Relaxed structures from a DFT study of these cases:
- an O vacancy with added S near the interface of amorphous HfO2 on amorphous InGaZn4O7
- an O vacancy near the interface of amorphous HfO2 on amorphous InGaZn4O7

They can include metastable forms and reference structures, such as a clean host or a free molecule. Learned potentials proposed many of the starting structures, and made any amorphous part.

A periodic cell (Ga11Hf40In11O156SZn44, charge +4), relaxed in r2SCAN:
263
Lattice="11 0 0 0 11 0 0 0 26.5684" pbc="T T T"
O 4.425 8.601 0.115
O 0.03 7.158 0.515
O 2.997 6.477 0.613
O 9.754 9.502 0.803
In 1.431 2.561 0.864
O 6.814 8.939 0.89
Zn 7.403 7.081 1.084
O 1.947 10.016 1.096
Zn 0.091 10.838 1.143
O 6.21 5.549 1.267
Zn 5.922 1.803 1.409
Zn 2.929 8.357 1.427
O 1.297 4.516 1.476
O 5.242 10.964 1.526
In 8.007 10.495 1.575
Zn 4.446 5.96 1.934
Zn 3.381 0.1 2.095
O 10.849 1.576 2.067
Zn 10.183 7.888 2.149
O 7.807 1.438 2.254
O 2.608 1.846 2.458
O 5.342 3.282 2.476
Zn 5.594 9.099 2.489
O 8.89 4.123 2.662
Zn 6.91 4.357 2.675
Ga 9.275 2.363 2.803
O 8.447 7.256 2.767
O 4.263 7.792 2.848
Zn 1.467 5.169 3.246
O 3.456 5.417 3.575
O 0.105 6.505 3.637
O 7.059 9.945 3.557
Zn 0.985 1.859 3.74
In 3.74 3.203 3.727
O 10.286 9.193 3.86
O 3.948 10.581 3.955
In 9.053 5.7 4.107
Zn 5.763 0.199 4.345
O 9.944 1.889 4.533
O 1.73 3.523 4.462
Ga 3.579 7.067 4.525
O 2.172 8.391 4.484
Zn 8.243 8.718 4.462
O 7.085 4.881 4.591
Ga 0.398 7.954 4.748
Zn 10.149 10.95 4.705
O 5.06 2.051 4.986
O 1.258 0.32 5.091
Ga 2.714 10.052 5.147
Zn 6.394 3.356 5.482
O 8.271 7.204 5.668
O 4.937 7.283 5.814
O 10.037 4.957 5.881
Zn 1.048 4.672 5.955
O 8.852 10.369 6.032
Zn 9.537 3.067 6.113
Zn 6.597 6.144 6.059
O 2.323 6.135 6.175
O 5.957 10.787 6.352
O 0.07 7.949 6.555
Zn 4.689 1.296 6.726
Ga 1.17 1.351 6.657
O 7.749 2.409 6.714
Ga 7.642 0.49 6.862
O 5.375 4.497 6.857
Zn 5.265 8.957 6.858
O 3.216 9.493 6.876
O 0.449 2.994 6.994
Zn 4.019 5.8 7.1
In 9.442 6.559 7.337
Zn 10.122 9.555 7.315
O 2.862 1.144 7.387
Zn 1.919 7.694 7.507
O 0.105 0.236 7.683
O 7.578 5.578 8.038
O 5.235 2.03 8.48
In 6.539 3.707 8.476
O 6.179 8.348 8.509
Ga 2.619 10.447 8.484
O 7.684 0.253 8.665
O 3.492 6.914 8.654
O 9.358 8.381 8.711
Zn 0.359 3.795 8.818
O 10.605 5.567 8.796
O 1.475 9.033 8.933
Zn 3.335 2.313 9.058
Ga 0.135 0.862 9.424
O 2.235 3.88 9.511
Zn 5.716 0.548 9.643
O 4.131 10.317 9.644
In 6.675 6.516 9.688
Zn 4.491 8.397 9.698
O 1.937 0.799 9.78
O 10.228 2.424 9.754
In 7.716 9.392 9.776
O 5.29 4.922 10.095
Zn 8.335 1.427 10.214
In 3.261 5.643 10.282
In 10.881 8.872 10.298
O 10.059 10.827 10.432
O 7.307 3.122 10.514
Ga 10.152 5.897 10.526
O 7.016 0.074 11.034
O 4.024 2.082 11.035
O 8.333 6.08 10.992
O 6.296 8.112 11.081
O 0.445 7.055 11.197
Zn 2.348 3.134 11.401
Zn 5.503 3.311 11.437
O 3.749 7.454 11.433
O 8.981 8.803 11.45
In 3.134 0.178 11.557
O 10.377 4.459 11.693
Zn 10.48 2.531 11.75
Zn 8.33 4.277 11.823
O 1.53 9.839 12.015
O 2.38 4.944 12.125
Zn 2.04 7.969 12.155
Zn 9.338 10.521 12.304
O 1.201 1.973 12.388
Zn 7.953 7.567 12.454
Ga 5.091 8.132 12.591
O 4.627 10.019 12.6
O 9.177 1.434 12.696
Zn 6.43 10.791 12.835
Zn 0.531 5.57 12.96
O 4.934 3.912 13.298
O 6.406 6.878 13.479
O 3.325 1.118 13.727
O 6.394 1.576 13.661
O 8.054 3.982 13.734
Zn 3.376 5.098 13.709
Zn 0.909 10.228 13.792
O 1.701 7.193 13.867
O 10.077 9.555 13.903
Ga 8.115 2.127 14.044
O 9.891 6.207 13.957
O 7.265 9.386 13.951
Zn 6.36 4.973 14.069
Hf 1.614 2.05 14.354
O 0.789 4.016 14.359
Zn 10.845 7.804 14.475
O 4.486 8.279 14.474
Zn 4.002 10.302 14.547
Hf 4.804 2.254 14.741
O 0.635 0.626 15.199
O 2.217 9.661 15.185
Hf 6.35 7.863 15.448
Hf 8.684 9.885 15.416
O 2.986 2.985 15.486
O 3.38 5.712 15.474
O 8.491 1.048 15.584
Hf 8.96 5.675 15.638
Hf 2.712 7.672 15.709
O 8.549 7.755 15.728
S 0.092 3.917 15.809
O 4.947 0.574 15.925
O 6.872 5.847 15.856
O 5.327 3.62 16.131
O 0.736 7.405 16.239
O 8.28 3.779 16.387
O 6.863 9.605 16.528
O 10.29 9.594 16.57
O 4.901 7.497 16.835
O 1.179 4.178 16.941
Hf 1.2 10.453 16.949
Hf 3.356 4.415 17.002
Hf 8.875 2.071 17.412
Hf 6.61 4.541 17.519
O 9.718 5.946 17.525
O 2.597 8.895 17.517
Hf 5.961 0.065 17.558
O 2.117 1.072 17.605
Hf 10.478 7.818 17.752
O 10.493 0.878 17.968
O 2.913 6.152 18.17
O 7.819 0.532 18.367
O 10.148 3.333 18.438
Hf 0.951 2.369 18.513
O 4.849 4.318 18.468
Hf 4.04 7.891 18.541
O 7.564 3.141 18.681
O 8.785 8.649 18.725
O 4.924 9.869 18.704
O 7.436 5.883 18.829
O 0.323 9.552 18.76
O 2.433 3.734 19.025
O 5.266 1.526 19.138
Hf 9.142 4.892 19.371
O 0.574 7.117 19.394
Hf 9.542 10.519 19.471
O 5.637 7.54 19.826
Hf 1.879 5.635 20.005
Hf 4.233 3.203 20.088
Hf 7.69 7.757 20.186
O 2.524 10.418 20.231
O 0.902 1.938 20.439
O 2.979 7.55 20.441
Hf 4.471 10.957 20.393
O 9.159 1.282 20.529
Hf 7.268 2.041 20.542
Hf 1.231 8.836 20.478
O 0.003 4.686 20.573
O 9.047 6.45 20.802
O 8.604 3.753 20.956
O 10.969 10.419 21.037
O 5.915 3.514 21.064
O 3.52 4.893 21.109
O 8.559 9.53 21.066
O 6.367 0.331 21.179
O 3.541 1.586 21.237
Hf 10.325 2.731 21.49
Hf 4.805 7.474 21.712
Hf 1.755 0.591 21.883
O 4.703 9.535 21.852
O 10.912 7.981 22.054
O 6.81 8.11 22.118
O 1.44 5.983 22.232
Hf 10.255 5.904 22.405
O 1.867 9.519 22.479
O 5.847 5.948 22.563
O 7.495 2.29 22.674
O 10.946 1.199 22.817
Hf 9.904 9.849 22.772
Hf 6.53 10.11 22.796
O 1.875 3.166 22.972
Hf 6.635 4.127 22.953
O 10.42 3.929 23.131
Hf 2.996 4.708 23.108
O 3.569 7.199 23.293
O 8.367 5.534 23.372
Hf 1.534 7.77 23.446
O 8.314 10.888 23.471
O 4.699 3.565 23.621
O 8.863 8.343 23.793
O 2.317 0.768 23.893
Hf 7.191 7.106 24.076
O 5.725 0.5 24.154
Hf 0.61 2.387 24.479
O 10.978 6.693 24.45
O 5.998 8.824 24.478
O 0.06 9.566 24.529
Hf 7.758 1.512 24.643
Hf 4.099 1.927 24.814
O 9.59 2.05 24.95
O 7.342 3.633 24.913
Zn 9.273 4.138 24.858
O 2.513 5.635 24.855
O 5.681 6.092 25.184
O 2.281 8.427 25.208
Hf 3.983 7.133 25.422
Hf 1.971 10.421 25.451
O 2.471 2.827 25.614
Hf 9.92 8.123 25.606
O 0.077 4.041 25.721
O 3.795 0.136 25.874
O 8.269 7.015 25.878
O 0.755 0.919 26.12
Hf 5.617 10.148 26.079
O 7.35 0.312 26.248
O 5.317 2.554 26.236
Zn 6.026 4.405 26.222
Hf 1.139 5.647 26.386

A periodic cell (Ga11Hf40In11O156SZn44, charge +3, net moment 1 μB), relaxed in r2SCAN:
263
Lattice="11 0 0 0 11 0 0 0 26.5684" pbc="T T T"
O 4.411 8.594 0.124
O 0.009 7.15 0.543
O 2.975 6.474 0.627
O 9.734 9.494 0.823
In 1.412 2.553 0.863
O 6.803 8.924 0.889
Zn 7.385 7.065 1.092
O 1.932 10.012 1.1
Zn 0.079 10.828 1.137
O 6.193 5.529 1.276
Zn 5.912 1.787 1.398
Zn 2.907 8.354 1.428
O 1.276 4.507 1.484
O 5.225 10.951 1.522
In 7.986 10.485 1.577
Zn 4.432 5.963 1.935
Zn 3.365 0.093 2.091
O 10.84 1.564 2.073
Zn 10.172 7.892 2.166
O 7.798 1.428 2.262
O 2.595 1.841 2.461
O 5.343 3.252 2.491
Zn 5.574 9.097 2.483
O 8.883 4.11 2.666
Zn 6.9 4.343 2.68
Ga 9.267 2.35 2.808
O 8.436 7.247 2.772
O 4.246 7.789 2.854
Zn 1.46 5.165 3.249
O 3.45 5.409 3.579
O 7.042 9.937 3.563
Zn 0.978 1.853 3.748
In 3.731 3.195 3.728
O 0.102 6.504 3.651
O 10.28 9.189 3.874
O 3.936 10.583 3.959
In 9.05 5.691 4.106
Zn 5.749 0.197 4.356
O 9.939 1.882 4.54
O 1.724 3.519 4.467
Ga 3.571 7.058 4.535
O 2.168 8.39 4.498
Zn 8.233 8.714 4.463
O 7.082 4.878 4.593
Zn 10.148 10.944 4.723
Ga 0.395 7.953 4.762
O 5.041 2.052 5.006
O 1.256 0.32 5.111
Ga 2.714 10.049 5.162
Zn 6.384 3.354 5.479
O 8.281 7.2 5.663
O 4.939 7.28 5.811
O 10.041 4.949 5.874
Zn 1.054 4.673 5.964
O 8.854 10.363 6.049
Zn 9.542 3.064 6.123
Zn 6.604 6.145 6.068
O 2.331 6.136 6.185
O 5.952 10.799 6.358
O 0.076 7.956 6.572
Ga 1.173 1.347 6.681
O 7.747 2.406 6.718
Zn 4.682 1.305 6.753
Ga 7.641 0.482 6.878
O 5.378 4.501 6.856
Zn 5.27 8.957 6.855
O 3.219 9.494 6.889
O 0.457 2.995 7.003
Zn 4.031 5.812 7.122
In 9.456 6.558 7.33
Zn 10.123 9.558 7.347
O 2.858 1.14 7.424
Zn 1.929 7.702 7.532
O 0.093 0.249 7.707
O 7.603 5.572 8.018
O 5.232 2.034 8.508
In 6.556 3.704 8.459
O 6.225 8.338 8.452
Ga 2.64 10.449 8.518
O 7.686 0.24 8.678
O 3.504 6.928 8.67
O 9.374 8.368 8.739
Zn 0.412 3.785 8.837
O 10.653 5.56 8.758
O 1.471 9.053 8.949
Zn 3.344 2.308 9.124
Ga 0.153 0.86 9.453
Zn 5.751 0.53 9.634
O 2.259 3.878 9.569
In 6.712 6.525 9.675
Zn 4.552 8.41 9.709
O 4.152 10.326 9.657
O 1.95 0.801 9.829
O 10.283 2.435 9.798
In 7.729 9.37 9.815
O 5.325 4.931 10.059
Zn 8.375 1.407 10.252
In 3.299 5.664 10.313
In 10.886 8.883 10.33
O 10.045 10.826 10.434
O 7.349 3.112 10.46
Ga 10.195 5.897 10.479
O 7.041 0.066 11.044
O 8.376 6.077 10.952
O 6.253 8.145 10.991
O 4.03 2.099 11.102
O 0.478 7.059 11.18
Zn 5.563 3.316 11.391
Zn 2.365 3.162 11.502
O 3.771 7.48 11.464
O 8.995 8.787 11.501
In 3.146 0.207 11.624
O 10.419 4.497 11.687
Zn 10.566 2.563 11.793
Zn 8.375 4.254 11.752
O 2.441 4.993 12.141
O 1.524 9.895 12.072
Zn 2.096 8.049 12.183
Zn 9.334 10.529 12.327
O 9.192 1.466 12.641
O 1.228 2.024 12.564
Zn 8.294 7.394 12.616
Ga 5.167 8.153 12.577
O 4.656 10.038 12.612
Zn 6.46 10.794 12.843
Zn 0.567 5.705 12.898
O 5.115 3.952 13.202
O 6.508 6.979 13.45
O 6.473 1.602 13.601
O 8.077 4.013 13.669
Zn 3.475 5.023 13.73
O 9.694 6.433 13.829
O 1.611 7.242 13.843
O 3.297 1.088 13.856
Zn 6.428 5.08 13.95
Zn 0.924 10.396 13.85
Ga 8.186 2.164 14.028
O 7.266 9.475 14.028
O 10.084 9.691 13.96
O 0.683 4.148 14.247
Zn 10.809 7.911 14.471
O 4.489 8.276 14.47
Hf 1.648 2.226 14.554
Hf 4.881 2.236 14.648
Zn 3.994 10.292 14.575
O 3.212 3.391 14.9
S 10.453 3.819 15.198
O 2.205 9.643 15.191
O 0.752 0.691 15.369
O 3.393 5.779 15.49
Hf 6.329 7.917 15.463
Hf 8.659 9.952 15.476
O 8.505 1.089 15.588
Hf 8.878 5.772 15.628
Hf 2.642 7.654 15.687
O 6.811 5.841 15.82
O 8.498 7.805 15.774
O 4.955 0.593 15.917
O 5.296 3.464 16.209
O 0.663 7.362 16.208
O 8.255 3.803 16.389
O 6.841 9.636 16.579
O 10.276 9.573 16.603
O 1.628 3.223 16.711
Hf 3.3 4.359 16.93
O 4.941 7.505 16.873
Hf 1.217 10.4 16.989
Hf 8.886 2.09 17.431
Hf 6.556 4.524 17.504
O 9.686 5.939 17.494
O 2.546 8.798 17.514
Hf 5.91 0.092 17.581
Hf 10.458 7.801 17.768
O 2.213 0.804 17.894
O 10.485 0.86 17.979
O 2.854 6.088 18.142
O 7.803 0.548 18.363
Hf 1.014 2.284 18.441
O 10.202 3.346 18.401
O 4.796 4.3 18.463
Hf 4.008 7.834 18.535
O 7.57 3.16 18.682
O 8.763 8.633 18.737
O 4.864 9.857 18.701
O 7.41 5.867 18.805
O 0.298 9.514 18.798
O 2.359 3.739 19.134
O 5.268 1.522 19.164
Hf 9.118 4.852 19.341
O 0.544 7.079 19.404
Hf 9.521 10.503 19.478
O 5.605 7.507 19.835
Hf 1.855 5.596 20.023
Hf 4.193 3.208 20.087
Hf 7.658 7.729 20.178
O 2.503 10.354 20.311
O 2.949 7.521 20.445
Hf 4.44 10.931 20.402
O 9.127 1.266 20.525
O 0.879 1.924 20.473
Hf 7.231 2.024 20.529
Hf 1.194 8.793 20.512
O 10.951 4.683 20.605
O 9.012 6.422 20.779
O 8.575 3.737 20.955
O 5.892 3.505 21.059
O 3.535 4.916 21.132
O 8.513 9.518 21.084
O 10.931 10.391 21.053
O 6.341 0.307 21.18
O 3.517 1.567 21.231
Hf 10.305 2.695 21.479
Hf 4.773 7.444 21.716
Hf 1.724 0.586 21.867
O 4.693 9.504 21.858
O 10.863 7.938 22.08
O 6.79 8.066 22.118
O 1.416 5.958 22.249
Hf 10.229 5.857 22.365
O 1.792 9.489 22.534
O 5.809 5.926 22.603
O 7.468 2.26 22.669
O 10.921 1.178 22.836
Hf 9.893 9.829 22.795
Hf 6.543 10.071 22.775
Hf 6.636 4.109 22.932
O 1.88 3.173 23.002
O 10.402 3.894 23.14
Hf 3.008 4.708 23.123
O 3.539 7.183 23.307
O 8.348 5.523 23.353
Hf 1.496 7.73 23.474
O 8.306 10.877 23.479
O 4.698 3.542 23.624
O 8.821 8.341 23.824
O 2.3 0.763 23.887
Hf 7.166 7.079 24.085
O 5.717 0.469 24.152
Hf 0.593 2.38 24.474
O 10.957 6.671 24.498
O 5.977 8.799 24.476
Hf 7.735 1.498 24.639
O 0.017 9.552 24.567
Hf 4.08 1.907 24.801
O 7.328 3.627 24.902
Zn 9.261 4.119 24.859
O 2.497 5.623 24.873
O 9.566 2.039 24.963
O 5.654 6.085 25.213
O 2.253 8.411 25.228
Hf 3.962 7.129 25.432
Hf 1.946 10.411 25.43
O 2.465 2.805 25.625
Hf 9.89 8.099 25.625
O 0.064 4.024 25.736
O 3.777 0.114 25.862
O 8.248 6.97 25.889
O 0.74 0.906 26.12
Hf 5.602 10.135 26.063
O 5.307 2.534 26.228
Zn 6.006 4.388 26.215
O 7.329 0.303 26.254
Hf 1.113 5.644 26.393

A periodic cell (Ga11Hf40In11O156SZn44, charge +3, net moment 1 μB), relaxed in r2SCAN:
263
Lattice="11 0 0 0 11 0 0 0 26.5684" pbc="T T T"
O 4.419 8.596 0.124
O 0.023 7.152 0.515
O 2.99 6.475 0.621
O 9.75 9.498 0.795
In 1.425 2.555 0.873
O 6.803 8.936 0.907
Zn 7.39 7.077 1.091
O 1.941 10.01 1.098
Zn 0.084 10.836 1.155
O 6.197 5.543 1.268
Zn 5.91 1.8 1.425
O 1.286 4.512 1.479
Zn 2.929 8.355 1.451
O 5.23 10.961 1.526
In 8.003 10.488 1.586
Zn 4.437 5.952 1.952
Zn 3.372 0.099 2.111
O 10.836 1.578 2.067
O 7.799 1.441 2.238
Zn 10.172 7.881 2.155
O 2.594 1.841 2.47
O 5.318 3.277 2.484
Zn 5.584 9.099 2.515
O 8.867 4.126 2.661
Zn 6.886 4.351 2.689
Ga 9.259 2.367 2.805
O 8.431 7.257 2.764
O 4.256 7.783 2.863
Zn 1.443 5.167 3.256
O 3.435 5.41 3.576
O 0.084 6.512 3.63
O 7.044 9.958 3.568
In 3.72 3.203 3.749
Zn 0.965 1.858 3.753
O 10.268 9.198 3.856
O 3.935 10.567 3.961
In 9.027 5.703 4.111
Zn 5.741 0.203 4.373
O 9.921 1.891 4.534
O 1.701 3.526 4.467
Ga 3.55 7.053 4.545
O 2.153 8.393 4.474
Zn 8.228 8.73 4.477
O 7.058 4.881 4.599
Ga 0.38 7.958 4.748
Zn 10.131 10.953 4.71
O 5.029 2.046 5.007
O 1.24 0.324 5.107
Ga 2.693 10.049 5.155
Zn 6.37 3.354 5.5
O 8.25 7.207 5.663
O 4.915 7.275 5.828
O 10.015 4.958 5.879
Zn 1.024 4.674 5.963
O 8.835 10.364 6.036
Zn 9.513 3.07 6.123
Zn 6.575 6.138 6.079
O 2.31 6.139 6.159
O 5.925 10.791 6.375
O 0.056 7.951 6.557
Ga 1.145 1.355 6.676
O 7.726 2.402 6.723
Zn 4.654 1.313 6.759
Ga 7.621 0.486 6.864
O 5.336 4.471 6.874
Zn 5.233 8.954 6.863
O 3.184 9.49 6.886
O 0.423 2.999 7.012
Zn 3.994 5.787 7.117
In 9.415 6.56 7.335
Zn 10.108 9.555 7.321
O 2.826 1.14 7.434
Zn 1.899 7.693 7.511
O 0.092 0.233 7.71
O 7.539 5.587 8.025
O 5.181 2.023 8.53
In 6.517 3.69 8.49
O 6.134 8.349 8.524
Ga 2.583 10.453 8.501
O 7.66 0.242 8.669
O 3.442 6.887 8.67
O 9.344 8.379 8.714
Zn 0.324 3.79 8.842
O 10.576 5.566 8.795
O 1.458 9.028 8.95
Zn 3.293 2.313 9.128
Ga 0.103 0.865 9.449
Zn 5.708 0.5 9.606
O 2.172 3.858 9.603
In 6.611 6.502 9.684
Zn 4.434 8.377 9.691
O 4.095 10.307 9.662
O 1.9 0.809 9.849
O 10.188 2.42 9.781
In 7.691 9.37 9.775
O 5.242 4.902 10.126
Zn 8.286 1.413 10.237
In 3.218 5.616 10.316
In 10.861 8.865 10.303
O 7.268 3.11 10.541
Ga 10.091 5.902 10.512
O 10.042 10.82 10.461
O 6.976 0.05 11.034
O 8.279 6.084 10.986
O 3.942 2.091 11.132
O 6.261 8.107 11.101
O 0.412 7.036 11.211
O 3.72 7.443 11.437
O 8.96 8.786 11.446
Zn 2.279 3.115 11.507
Zn 5.467 3.292 11.459
In 3.148 0.141 11.573
O 10.316 4.476 11.695
Zn 10.361 2.542 11.771
Zn 8.268 4.292 11.832
O 1.519 9.823 12.006
O 2.314 4.949 12.215
Zn 2.023 7.952 12.168
Zn 9.322 10.491 12.322
Zn 7.887 7.582 12.431
Ga 5.058 8.116 12.602
O 4.607 10.015 12.635
O 9.099 1.392 12.706
O 1.024 2.241 12.655
Zn 6.413 10.79 12.842
Zn 0.519 5.615 12.877
O 4.907 3.897 13.334
O 6.395 6.859 13.489
O 6.324 1.578 13.667
O 8.019 3.968 13.746
O 3.186 1.08 13.833
Zn 3.333 5.019 13.791
Zn 0.934 10.141 13.787
O 1.693 7.205 13.896
O 10.065 9.484 13.897
O 9.953 6.12 13.989
O 7.244 9.38 13.954
Ga 8.058 2.111 14.055
Zn 6.333 4.965 14.07
Zn 10.841 7.762 14.515
O 4.479 8.255 14.475
Hf 1.448 2.029 14.554
Zn 3.984 10.294 14.575
Hf 4.713 2.228 14.738
O 0.583 0.424 15.192
O 2.239 9.613 15.228
O 2.913 3.123 15.403
Hf 6.331 7.848 15.448
Hf 8.685 9.857 15.4
O 3.409 5.725 15.523
O 8.412 1 15.583
Hf 8.938 5.657 15.645
S 0.287 4.256 15.722
Hf 2.719 7.663 15.748
O 8.522 7.718 15.679
O 10.748 2.739 15.753
O 4.94 0.563 15.94
O 6.826 5.825 15.881
O 5.276 3.539 16.193
O 0.74 7.341 16.279
O 8.28 3.791 16.383
O 6.873 9.577 16.536
O 10.271 9.532 16.589
O 4.875 7.536 16.845
O 1.187 4.269 17.027
Hf 3.374 4.421 17.043
Hf 1.178 10.433 16.962
Hf 8.945 2.084 17.341
Hf 6.004 0.065 17.544
O 2.084 1.138 17.451
Hf 6.606 4.508 17.528
O 9.67 5.952 17.552
O 2.566 8.883 17.575
Hf 10.483 7.79 17.784
O 10.52 0.851 17.987
O 2.94 6.148 18.208
O 7.863 0.537 18.354
Hf 0.946 2.375 18.502
O 10.158 3.316 18.486
O 4.864 4.331 18.511
Hf 4.043 7.907 18.566
O 7.604 3.122 18.665
O 8.774 8.63 18.737
O 4.946 9.881 18.697
O 0.304 9.536 18.779
O 7.411 5.849 18.857
O 2.452 3.708 19.038
O 5.288 1.53 19.151
Hf 9.128 4.871 19.379
O 0.588 7.103 19.415
Hf 9.533 10.515 19.469
O 5.64 7.546 19.841
Hf 1.889 5.622 20.025
Hf 4.248 3.196 20.108
Hf 7.691 7.741 20.198
O 2.536 10.418 20.211
O 0.918 1.922 20.431
Hf 4.49 10.954 20.391
Hf 7.282 2.03 20.527
O 2.986 7.544 20.466
Hf 1.241 8.833 20.48
O 9.165 1.261 20.561
O 0.009 4.68 20.587
O 9.05 6.433 20.81
O 8.603 3.737 20.975
O 10.982 10.414 21.047
O 5.935 3.505 21.069
O 3.529 4.884 21.124
O 8.571 9.511 21.075
O 6.388 0.314 21.173
O 3.555 1.572 21.249
Hf 10.339 2.72 21.483
Hf 4.809 7.469 21.727
Hf 1.763 0.579 21.884
O 4.707 9.534 21.855
O 10.922 7.973 22.055
O 6.813 8.107 22.131
O 1.449 5.974 22.243
Hf 10.265 5.891 22.41
O 1.886 9.51 22.472
O 5.856 5.939 22.567
O 7.486 2.27 22.685
O 10.96 1.201 22.817
Hf 9.903 9.837 22.768
Hf 6.53 10.108 22.807
O 1.891 3.162 22.984
Hf 6.653 4.115 22.956
O 10.428 3.916 23.131
Hf 3.011 4.704 23.123
O 3.574 7.19 23.306
O 8.374 5.524 23.381
Hf 1.537 7.767 23.449
O 8.317 10.876 23.479
O 4.711 3.557 23.626
O 8.869 8.329 23.793
O 2.316 0.759 23.897
Hf 7.192 7.099 24.082
O 5.723 0.493 24.157
Hf 0.617 2.378 24.481
O 10.982 6.686 24.451
O 6.002 8.818 24.487
O 0.068 9.555 24.523
Hf 7.76 1.504 24.65
Hf 4.1 1.919 24.816
O 9.593 2.041 24.949
O 7.348 3.626 24.921
Zn 9.279 4.127 24.861
O 2.518 5.624 24.868
O 5.679 6.087 25.188
O 2.283 8.421 25.21
Hf 3.981 7.125 25.438
Hf 1.97 10.414 25.464
O 2.475 2.816 25.623
Hf 9.92 8.119 25.61
O 0.08 4.035 25.72
O 3.794 0.128 25.874
O 8.265 7.018 25.884
O 0.752 0.912 26.123
Hf 5.615 10.14 26.093
O 7.353 0.293 26.246
O 5.321 2.542 26.237
Zn 6.026 4.396 26.228
Hf 1.137 5.643 26.394
